Relaxed structures from a DFT study of Sb on As's site at the coherent twin boundary on (111) in GaAs (F-43m); a rotation twin

They can include metastable forms, forms that only their symmetry keeps from distorting, and reference structures, such as a clean host or a free molecule. Many lattices were held, and may come from another functional. Learned potentials proposed many of the starting structures, and made any amorphous part.

A periodic cell with the fault and a point defect at one site (119 As, 120 Ga and 1 Sb atoms), relaxed in r2SCAN:
240
Lattice="12.0318 -6.9465 0 0 13.8931 0 0 0 32.7749" pbc="T T T"
As 6.014 -3.471 2.438
As 10.016 -3.467 2.421
As 0 0 2.431
As 4.012 0 2.431
As 8.02 0.001 2.437
As 2.006 3.474 2.431
As 6.028 3.48 2.421
As 10.029 3.475 2.437
As 0.001 6.944 2.438
As 4.012 6.945 2.437
As 8.024 6.948 2.437
As 2.006 10.408 2.421
Ga 12.019 -4.623 3.229
Ga 4.026 2.324 3.229
Ga 2.006 12.72 3.229
Ga 8.02 -4.629 3.253
Ga 6.015 -1.156 3.257
Ga 10.025 -1.157 3.253
Ga 8.025 2.317 3.253
Ga 2.007 5.787 3.257
Ga 6.02 5.79 3.253
Ga 10.03 5.79 3.257
Ga 0.002 9.26 3.253
Ga 4.011 9.26 3.253
As 8.022 -4.628 5.708
As 12.016 -4.62 5.674
As 6.015 -1.157 5.714
As 10.026 -1.158 5.708
As 4.03 2.326 5.674
As 8.023 2.318 5.708
As 2.008 5.787 5.714
As 6.02 5.789 5.708
As 10.03 5.79 5.714
As 0.003 9.26 5.708
As 4.01 9.261 5.708
As 2.006 12.716 5.674
Ga 2.007 1.159 6.4
Ga 10.027 -5.785 6.533
Ga 8.021 -2.314 6.537
Ga 6.018 1.162 6.534
Ga 10.028 1.158 6.532
Ga -0.001 4.631 6.533
Ga 4.017 4.631 6.534
Ga 8.025 4.632 6.537
Ga 2.007 8.103 6.537
Ga 6.017 8.105 6.531
Ga 0.004 11.575 6.533
Ga 4.009 11.575 6.533
As 8.016 -2.312 9.007
As 12.01 -2.286 9.006
Sb 2.005 1.158 9.004
As 6.053 1.162 9.007
As 10.027 1.158 9.002
As 8.028 4.634 9.007
As 12.018 4.596 9.006
As 4.034 4.66 9.007
As 2.006 8.098 9.007
As 6.017 8.104 9.002
As 9.991 8.109 9.006
As 4.025 11.543 9.006
Ga 6.012 -1.156 9.83
Ga 10.01 -1.142 9.83
Ga 8.043 2.322 9.83
Ga 12.027 2.292 9.83
Ga 2.006 5.784 9.83
Ga 6.034 5.804 9.83
Ga 10.031 5.791 9.829
Ga 4.017 9.239 9.83
Ga 8 9.268 9.83
Ga 11.925 -4.569 9.873
Ga 4.117 2.377 9.874
Ga 2.005 12.612 9.874
As 8.019 -4.628 12.286
As 12.012 -4.619 12.315
As 6.017 -1.159 12.284
As 10.023 -1.156 12.286
As 4.031 2.327 12.316
As 8.025 2.319 12.286
As 2.006 5.79 12.284
As 6.021 5.79 12.286
As 10.026 5.788 12.283
As 0.001 9.257 12.286
As 4.01 9.258 12.286
As 2.006 12.711 12.316
Ga 10.012 -3.465 13.127
Ga 4.014 -0.003 13.103
Ga 8.021 0.003 13.104
Ga 12.03 -0.002 13.104
Ga 2.005 3.478 13.103
Ga 6.03 3.482 13.127
Ga 10.029 3.472 13.104
Ga 4.014 6.944 13.104
Ga 8.023 6.95 13.104
Ga 12.028 6.944 13.103
Ga 2.005 10.402 13.127
Ga 6.013 10.418 13.105
As 6.014 -3.473 15.56
As 10.018 -3.469 15.576
As 0 -0.001 15.56
As 4.011 -0.001 15.56
As 8.02 0.001 15.56
As 2.005 3.473 15.559
As 6.024 3.478 15.576
As 10.028 3.473 15.56
As -0.001 6.944 15.56
As 4.011 6.945 15.56
As 8.022 6.947 15.56
As 2.005 10.409 15.576
Ga 10.026 -5.789 16.38
Ga 8.014 -2.311 16.386
Ga 2.005 1.157 16.376
Ga 6.016 1.158 16.38
Ga 10.026 1.157 16.377
Ga -0.001 4.63 16.38
Ga 4.01 4.631 16.38
Ga 8.027 4.635 16.386
Ga 2.005 8.095 16.386
Ga 6.016 8.104 16.377
Ga -0.001 11.576 16.38
Ga 4.01 11.576 16.38
As 4.01 -2.316 18.835
As 8.017 -2.314 18.839
As 2.005 1.157 18.832
As 6.015 1.156 18.834
As 10.025 1.157 18.832
As 0 4.63 18.834
As 4.009 4.631 18.834
As 8.023 4.632 18.838
As 12.03 4.631 18.835
As 2.005 8.1 18.839
As 6.015 8.104 18.832
As 10.026 8.103 18.835
Ga 4.01 2.315 19.65
Ga 6.013 -1.158 19.655
Ga 10.025 -1.158 19.651
Ga -0.001 2.314 19.65
Ga 8.02 2.315 19.65
Ga 12.03 2.314 19.65
Ga 2.004 5.786 19.655
Ga 6.015 5.788 19.65
Ga 10.027 5.789 19.655
Ga 4.01 9.261 19.651
Ga 8.019 9.261 19.65
Ga 2.004 12.735 19.65
As 8.02 -4.632 22.104
As 2.004 -1.158 22.103
As 6.014 -1.158 22.107
As 10.026 -1.158 22.104
As -0.001 2.314 22.103
As 4.009 2.315 22.103
As 8.02 2.315 22.104
As 2.004 5.787 22.106
As 6.015 5.788 22.103
As 10.026 5.788 22.106
As -0.001 9.261 22.103
As 4.01 9.262 22.104
Ga 10.025 -3.474 22.926
Ga -0.001 0 22.927
Ga 4.008 0 22.927
Ga 8.02 -0.001 22.926
Ga 12.03 -0.001 22.927
Ga 2.004 3.471 22.927
Ga 6.014 3.472 22.926
Ga 10.025 3.472 22.926
Ga 4.01 6.946 22.926
Ga 8.02 6.946 22.926
Ga 2.004 10.419 22.926
Ga 6.015 10.419 22.927
As 6.016 -3.474 25.394
As 10.026 -3.474 25.394
As 0 0 25.394
As 4.009 0 25.394
As 8.021 0 25.394
As 2.005 3.472 25.394
As 6.015 3.473 25.394
As 10.026 3.473 25.393
As -0.001 6.946 25.394
As 4.01 6.946 25.394
As 8.021 6.946 25.393
As 2.005 10.419 25.394
Ga 8.021 -4.631 26.213
Ga 2.005 -1.158 26.214
Ga 6.015 -1.158 26.211
Ga 10.026 -1.158 26.213
Ga 0 2.315 26.214
Ga 4.011 2.315 26.214
Ga 8.021 2.315 26.213
Ga 2.005 5.788 26.211
Ga 6.016 5.789 26.213
Ga 10.027 5.789 26.211
Ga 0 9.262 26.213
Ga 4.011 9.262 26.213
As 8.02 -4.631 28.666
As 2.005 -1.158 28.666
As 6.014 -1.157 28.663
As 10.025 -1.158 28.666
As 0 2.315 28.666
As 4.01 2.315 28.666
As 8.022 2.315 28.666
As 2.005 5.787 28.663
As 6.016 5.789 28.666
As 10.027 5.789 28.662
As 0 9.261 28.666
As 4.01 9.261 28.666
Ga 10.026 -5.789 29.481
Ga 4.011 -2.316 29.481
Ga 8.018 -2.314 29.48
Ga 2.005 1.157 29.484
Ga 6.017 1.158 29.481
Ga 10.027 1.158 29.484
Ga 0 4.632 29.481
Ga 4.011 4.631 29.481
Ga 8.023 4.632 29.479
Ga 2.005 8.101 29.479
Ga 6.016 8.104 29.484
Ga 0 11.577 29.481
As 10.026 -5.788 31.935
As 4.011 -2.317 31.936
As 8.017 -2.313 31.933
As 2.006 1.158 31.938
As 6.017 1.158 31.935
As 10.027 1.158 31.94
As -0.001 4.631 31.936
As 4.012 4.632 31.935
As 8.026 4.634 31.933
As 2.005 8.099 31.933
As 6.016 8.104 31.94
As 0 11.577 31.935
Ga 10.021 -3.47 32.745
Ga 6.022 3.477 32.744
Ga 2.006 10.413 32.745
Ga 6.015 -3.473 32.757
Ga -0.001 -0.001 32.752
Ga 4.013 -0.001 32.753
Ga 8.021 0.001 32.756
Ga 2.006 3.475 32.753
Ga 10.028 3.474 32.756
Ga 0 6.946 32.757
Ga 4.011 6.945 32.756
Ga 8.023 6.947 32.756

A periodic cell with the fault and a point defect at one site (119 As, 120 Ga and 1 Sb atoms), relaxed in r2SCAN:
240
Lattice="12.0318 -6.9465 0 0 13.8931 0 0 0 32.7749" pbc="T T T"
As 6.015 -3.473 2.437
As 10.027 -3.473 2.436
As 4.011 -0.023 2.404
As 8.024 -0.002 2.438
As 1.985 3.484 2.403
As 6.036 3.485 2.403
As 10.026 3.474 2.437
As 0 6.945 2.437
As 8.021 6.945 2.437
As 12.028 6.944 2.438
As 4.01 6.95 2.438
As 2.006 10.42 2.437
Ga 4.011 2.316 3.118
Ga 8.021 -4.631 3.252
Ga 2.001 -1.157 3.255
Ga 6.02 -1.157 3.256
Ga 10.03 -1.16 3.261
Ga -0.001 2.312 3.255
Ga 8.022 2.312 3.255
Ga 2.008 5.791 3.256
Ga 6.013 5.792 3.256
Ga 10.024 5.787 3.261
Ga 0 9.262 3.252
Ga 4.011 9.265 3.261
As 8.021 -4.632 5.707
As 11.995 -4.633 5.713
As 6.036 -1.189 5.714
As 10.032 -1.162 5.716
Sb 4.011 2.315 5.707
As 8.059 2.313 5.714
As 1.989 5.821 5.714
As 6.033 5.822 5.714
As 10.021 5.785 5.716
As 0 9.262 5.706
As 4.011 9.268 5.716
As 1.985 12.704 5.714
Ga 4.011 -2.312 6.546
Ga 8.037 -2.333 6.539
Ga 10.049 1.153 6.539
Ga 0.004 4.629 6.546
Ga 8.018 4.629 6.546
Ga 12.017 4.614 6.539
Ga 1.999 8.125 6.539
Ga 6.023 8.126 6.54
Ga 10.005 8.099 6.539
Ga 1.899 1.096 6.58
Ga 6.123 1.096 6.581
Ga 4.011 4.754 6.581
As 4.011 -2.312 9.015
As 8.026 -2.319 9.01
As 1.986 1.146 9.037
As 6.037 1.145 9.038
As 10.032 1.155 9.01
As 0.004 4.628 9.015
As 8.018 4.628 9.015
As 12.028 4.627 9.01
As 4.011 4.654 9.038
As 2.005 8.109 9.01
As 6.017 8.109 9.01
As 10.022 8.101 9.01
Ga 8.022 -4.632 9.835
Ga 12.021 -4.632 9.845
Ga 6.022 -1.169 9.845
Ga 10.029 -1.16 9.832
Ga 4.011 2.315 9.812
Ga 8.033 2.314 9.845
Ga 2 5.798 9.845
Ga 6.022 5.798 9.845
Ga 10.024 5.786 9.832
Ga 0 9.261 9.835
Ga 4.011 9.264 9.832
Ga 2 12.725 9.845
As 8.023 -4.631 12.288
As 12.028 -4.629 12.295
As 6.018 -1.163 12.295
As 10.028 -1.158 12.286
As 4.012 2.315 12.272
As 8.028 2.317 12.295
As 2.002 5.792 12.295
As 6.021 5.792 12.295
As 10.028 5.789 12.286
As 0.001 9.262 12.288
As 4.012 9.262 12.286
As 2.006 12.73 12.295
Ga 10.024 -3.471 13.109
Ga 0 -0.001 13.106
Ga 4.012 0.001 13.1
Ga 8.023 -0.001 13.105
Ga 12.029 0.002 13.109
Ga 2.008 3.472 13.1
Ga 6.016 3.472 13.1
Ga 10.031 3.475 13.109
Ga 4.012 6.947 13.105
Ga 8.026 6.948 13.109
Ga 2.007 10.415 13.109
Ga 6.017 10.415 13.109
As 6.017 -3.475 15.563
As 10.026 -3.472 15.562
As 0.001 0 15.56
As 4.012 0.001 15.556
As 8.022 0 15.56
As 2.007 3.473 15.556
As 6.017 3.473 15.556
As 10.029 3.474 15.562
As -0.001 6.948 15.563
As 4.012 6.947 15.56
As 8.024 6.947 15.562
As 2.007 10.418 15.563
Ga 10.028 -5.788 16.379
Ga 4.012 -2.315 16.376
Ga 8.021 -2.315 16.379
Ga 2.007 1.158 16.375
Ga 6.016 1.158 16.375
Ga 10.026 1.158 16.379
Ga 0.001 4.631 16.375
Ga 4.012 4.63 16.375
Ga 8.021 4.631 16.375
Ga 2.006 8.103 16.379
Ga 6.017 8.103 16.379
Ga 0.002 11.578 16.379
As 10.027 -5.788 18.833
As 4.011 -2.315 18.83
As 8.021 -2.315 18.833
As 2.006 1.158 18.83
As 6.016 1.158 18.83
As 10.026 1.158 18.833
As 0.001 4.631 18.83
As 4.011 4.631 18.83
As 8.021 4.631 18.83
As 2.006 8.104 18.833
As 6.016 8.104 18.833
As 0.001 11.578 18.833
Ga 8.021 -4.631 19.649
Ga 2.006 -1.157 19.648
Ga 6.015 -1.157 19.648
Ga 10.027 -1.158 19.648
Ga 0.001 2.316 19.647
Ga 4.011 2.316 19.647
Ga 8.02 2.316 19.648
Ga 2.005 5.788 19.648
Ga 6.016 5.788 19.648
Ga 10.026 5.789 19.648
Ga 0 9.262 19.649
Ga 4.011 9.263 19.648
As 8.02 -4.63 22.102
As 2.005 -1.157 22.101
As 6.015 -1.157 22.101
As 10.026 -1.157 22.101
As 0 2.317 22.1
As 4.01 2.316 22.1
As 8.02 2.317 22.101
As 2.004 5.789 22.101
As 6.016 5.789 22.101
As 10.026 5.789 22.101
As 0 9.263 22.101
As 4.01 9.263 22.101
Ga 6.015 -3.473 22.925
Ga 10.026 -3.473 22.924
Ga 0 0.001 22.922
Ga 4.01 0.001 22.924
Ga 8.02 0.001 22.922
Ga 2.005 3.473 22.923
Ga 6.015 3.474 22.924
Ga 10.026 3.474 22.924
Ga -0.001 6.947 22.924
Ga 4.01 6.946 22.922
Ga 8.021 6.947 22.924
Ga 2.004 10.42 22.924
As 6.015 -3.473 25.392
As 10.025 -3.472 25.391
As 0.001 0.002 25.389
As 4.01 0.001 25.391
As 8.019 0.002 25.389
As 12.03 0.001 25.392
As 2.005 3.474 25.391
As 6.015 3.474 25.392
As 10.026 3.475 25.392
As 4.01 6.946 25.389
As 8.021 6.948 25.392
As 2.005 10.42 25.392
Ga 8.021 -4.63 26.212
Ga 2.005 -1.157 26.209
Ga 6.016 -1.157 26.21
Ga 10.024 -1.155 26.208
Ga -0.001 2.317 26.209
Ga 4.01 2.317 26.211
Ga 8.021 2.317 26.21
Ga 2.005 5.79 26.209
Ga 6.016 5.79 26.209
Ga 10.029 5.791 26.208
Ga 0 9.263 26.212
Ga 4.01 9.26 26.208
As 8.021 -4.63 28.665
As 2.005 -1.158 28.662
As 6.015 -1.158 28.662
As 10.021 -1.154 28.66
As -0.001 2.317 28.661
As 4.01 2.316 28.664
As 8.021 2.317 28.662
As 2.004 5.789 28.662
As 6.016 5.79 28.662
As 10.031 5.792 28.66
As 0 9.263 28.665
As 4.01 9.257 28.66
Ga 10.027 -5.787 29.482
Ga 8.019 -2.315 29.482
Ga 12.026 -2.311 29.47
Ga 2.004 1.158 29.479
Ga 6.017 1.158 29.479
Ga 10.026 1.16 29.482
Ga 4.01 4.633 29.479
Ga 8.027 4.635 29.47
Ga 2.004 8.104 29.482
Ga 6.016 8.104 29.482
Ga 0.001 11.579 29.482
Ga 4.01 11.572 29.47
As 10.027 -5.787 31.938
As 8.019 -2.315 31.938
As 12.02 -2.309 31.922
As 2.004 1.157 31.932
As 6.016 1.157 31.933
As 10.025 1.16 31.938
As 4.011 4.632 31.932
As 8.032 4.638 31.922
As 2.004 8.103 31.938
As 6.016 8.103 31.938
As 0.002 11.578 31.938
As 4.01 11.565 31.922
Ga 4.011 -0.016 32.731
Ga 1.991 3.482 32.731
Ga 6.03 3.482 32.731
Ga 10.025 -3.471 32.755
Ga 0.001 0.001 32.756
Ga 8.021 0.001 32.755
Ga 12.03 0.001 32.755
Ga 10.028 3.475 32.755
Ga 4.01 6.946 32.755
Ga 8.023 6.947 32.755
Ga 2.006 10.418 32.755
Ga 6.015 10.418 32.756

A periodic cell with the fault and a point defect at one site (119 As, 120 Ga and 1 Sb atoms), relaxed in r2SCAN:
240
Lattice="12.0318 -6.9465 0 0 13.8931 0 0 0 32.7749" pbc="T T T"
As 10.024 -3.472 2.434
As 0.002 0 2.436
As 4.011 0 2.436
As 8.021 0 2.436
As 12.029 0.001 2.434
As 2.006 3.473 2.436
As 6.016 3.473 2.436
As 10.03 3.475 2.434
As 4.011 6.945 2.436
As 8.025 6.948 2.434
As 2.006 10.416 2.434
As 6.016 10.416 2.434
Ga 12.029 -4.629 3.247
Ga 6.016 -1.162 3.247
Ga 8.025 2.318 3.247
Ga 2.002 5.79 3.248
Ga 6.021 5.79 3.247
Ga 2.007 12.731 3.247
Ga 8.022 -4.631 3.254
Ga 10.026 -1.157 3.254
Ga 4.012 2.315 3.256
Ga 10.029 5.789 3.254
Ga 0.001 9.262 3.254
Ga 4.012 9.26 3.254
As 8.022 -4.631 5.708
As 12.026 -4.627 5.699
As 6.017 -1.165 5.699
As 10.026 -1.157 5.708
As 4.012 2.315 5.708
As 8.029 2.319 5.698
As 2 5.792 5.699
As 6.023 5.792 5.699
As 10.029 5.789 5.708
As 0.001 9.262 5.709
As 4.011 9.26 5.708
As 2.006 12.728 5.699
Ga 10.027 -5.788 6.532
Ga 4.012 -2.317 6.53
Ga 8.022 -2.316 6.532
Ga 1.994 1.151 6.508
Ga 6.029 1.151 6.509
Ga 10.029 1.158 6.532
Ga 0 4.632 6.53
Ga 4.012 4.645 6.509
Ga 8.023 4.631 6.53
Ga 2.006 8.105 6.532
Ga 6.018 8.105 6.532
Ga 0.001 11.577 6.532
As 10.028 -5.788 9.001
As 8.021 -2.316 9.002
As 12.03 -2.315 9.001
As 1.987 1.146 8.97
As 6.036 1.146 8.97
As 10.027 1.158 9.002
As 8.025 4.632 9
As 4.011 4.652 8.97
As 2.005 8.103 9.002
As 6.017 8.102 9.001
As 0.002 11.577 9.002
As 4.011 11.573 9.001
Ga 4.01 2.314 9.692
Ga 8.021 -4.632 9.821
Ga 6.013 -1.161 9.823
Ga 10.024 -1.157 9.825
Ga 0 2.318 9.823
Ga 8.022 2.319 9.823
Ga 2.002 5.786 9.823
Ga 6.02 5.786 9.823
Ga 10.03 5.79 9.824
Ga 0 9.261 9.822
Ga 4.011 9.257 9.825
Ga 2.009 12.732 9.823
As 8.022 -4.632 12.276
As 11.996 -4.629 12.281
As 6.033 -1.191 12.28
As 10.023 -1.156 12.279
Sb 4.012 2.315 12.281
As 8.059 2.317 12.28
As 1.986 5.818 12.281
As 6.037 5.819 12.281
As 10.033 5.791 12.279
As 0.001 9.261 12.277
As 4.012 9.256 12.28
As 1.99 12.702 12.281
Ga 10.006 -3.468 13.101
Ga 4.012 -0.124 13.145
Ga 0.003 0.001 13.104
Ga 8.02 0 13.102
Ga 12.016 0.014 13.101
Ga 1.9 3.534 13.145
Ga 6.124 3.534 13.145
Ga 10.049 3.479 13.101
Ga 4.011 6.943 13.102
Ga 8.038 6.961 13.1
Ga 2.001 10.397 13.101
Ga 6.022 10.398 13.101
As 10.024 -3.471 15.559
As 0 -0.001 15.558
As 4.012 -0.025 15.589
As 8.023 -0.002 15.557
As 12.028 0 15.559
As 1.985 3.485 15.589
As 6.038 3.485 15.589
As 10.031 3.476 15.559
As 4.011 6.947 15.558
As 8.027 6.947 15.559
As 2.007 10.415 15.559
As 6.015 10.414 15.559
Ga 10.028 -5.786 16.377
Ga 8.018 -2.318 16.377
Ga 12.017 -2.308 16.401
Ga 2.003 1.155 16.377
Ga 6.02 1.155 16.376
Ga 10.027 1.161 16.377
Ga 4.012 4.634 16.376
Ga 8.037 4.639 16.401
Ga 2.003 8.101 16.377
Ga 6.02 8.101 16.377
Ga 0.004 11.575 16.377
Ga 4.011 11.559 16.401
As 10.028 -5.788 18.833
As 8.02 -2.316 18.833
As 2.005 1.157 18.833
As 6.017 1.157 18.833
As 10.025 1.159 18.833
As 4.011 4.632 18.833
As 8.03 4.635 18.85
As 2.005 8.102 18.833
As 6.017 8.102 18.833
As 0.003 11.577 18.833
As 12.023 -2.311 18.85
As 4.011 11.567 18.85
Ga 4.011 2.315 19.65
Ga 8.021 -4.632 19.651
Ga 2.005 -1.158 19.654
Ga 6.016 -1.159 19.653
Ga 10.019 -1.154 19.659
Ga 0 2.315 19.653
Ga 8.021 2.315 19.653
Ga 2.005 5.788 19.653
Ga 6.016 5.788 19.653
Ga 10.034 5.792 19.658
Ga 0 9.261 19.651
Ga 4.011 9.253 19.659
As 8.02 -4.631 22.104
As 2.005 -1.158 22.107
As 6.015 -1.158 22.106
As 10.022 -1.156 22.11
As -0.001 2.315 22.106
As 4.01 2.316 22.104
As 8.02 2.316 22.107
As 2.004 5.789 22.107
As 6.015 5.789 22.106
As 10.03 5.79 22.11
As 0 9.262 22.104
As 4.01 9.258 22.11
Ga 6.015 -3.474 22.929
Ga 10.025 -3.474 22.928
Ga 0.001 0.001 22.933
Ga 4.01 0 22.928
Ga 8.018 0.001 22.932
Ga 12.03 0 22.929
Ga 2.005 3.473 22.928
Ga 6.015 3.473 22.928
Ga 10.026 3.473 22.928
Ga 4.01 6.944 22.932
Ga 8.021 6.946 22.928
Ga 2.004 10.419 22.929
As 6.015 -3.473 25.396
As 10.025 -3.473 25.396
As 0 0.001 25.399
As 4.01 0.001 25.396
As 8.019 0.001 25.399
As 2.005 3.474 25.396
As 6.015 3.473 25.396
As 10.026 3.474 25.396
As -0.001 6.947 25.397
As 4.01 6.945 25.399
As 8.021 6.947 25.396
As 2.004 10.42 25.396
Ga 8.021 -4.631 26.215
Ga 2.006 -1.157 26.216
Ga 6.015 -1.158 26.216
Ga 10.026 -1.157 26.215
Ga 0 2.317 26.216
Ga 4.01 2.316 26.215
Ga 8.021 2.317 26.216
Ga 2.004 5.789 26.216
Ga 6.016 5.789 26.216
Ga 10.026 5.789 26.215
Ga 0 9.263 26.216
Ga 4.01 9.262 26.215
As 8.021 -4.631 28.668
As 2.005 -1.158 28.668
As 6.015 -1.158 28.668
As 10.026 -1.158 28.668
As 0 2.316 28.668
As 4.01 2.315 28.668
As 8.021 2.316 28.668
As 2.005 5.788 28.669
As 6.016 5.788 28.668
As 10.026 5.789 28.668
As 0 9.262 28.668
As 4.01 9.261 28.668
Ga 10.027 -5.789 29.484
Ga 4.01 -2.316 29.485
Ga 8.02 -2.316 29.484
Ga 2.005 1.158 29.485
Ga 6.016 1.158 29.485
Ga 10.026 1.158 29.484
Ga -0.001 4.631 29.486
Ga 4.011 4.631 29.485
Ga 8.021 4.631 29.485
Ga 2.005 8.104 29.484
Ga 6.016 8.104 29.484
Ga 0 11.578 29.484
As 10.028 -5.788 31.938
As 4.011 -2.316 31.94
As 8.02 -2.316 31.938
As 2.006 1.157 31.94
As 6.016 1.157 31.939
As 10.026 1.158 31.938
As 0 4.631 31.94
As 4.011 4.631 31.939
As 8.022 4.631 31.94
As 2.005 8.103 31.938
As 6.016 8.103 31.938
As 0.001 11.578 31.938
Ga 10.025 -3.473 32.755
Ga 0 0 32.757
Ga 4.011 0 32.756
Ga 8.022 0 32.756
Ga 2.006 3.473 32.757
Ga 6.016 3.473 32.756
Ga 10.028 3.474 32.755
Ga -0.001 6.947 32.755
Ga 4.011 6.946 32.756
Ga 8.023 6.947 32.755
Ga 2.006 10.418 32.755
Ga 6.016 10.418 32.755
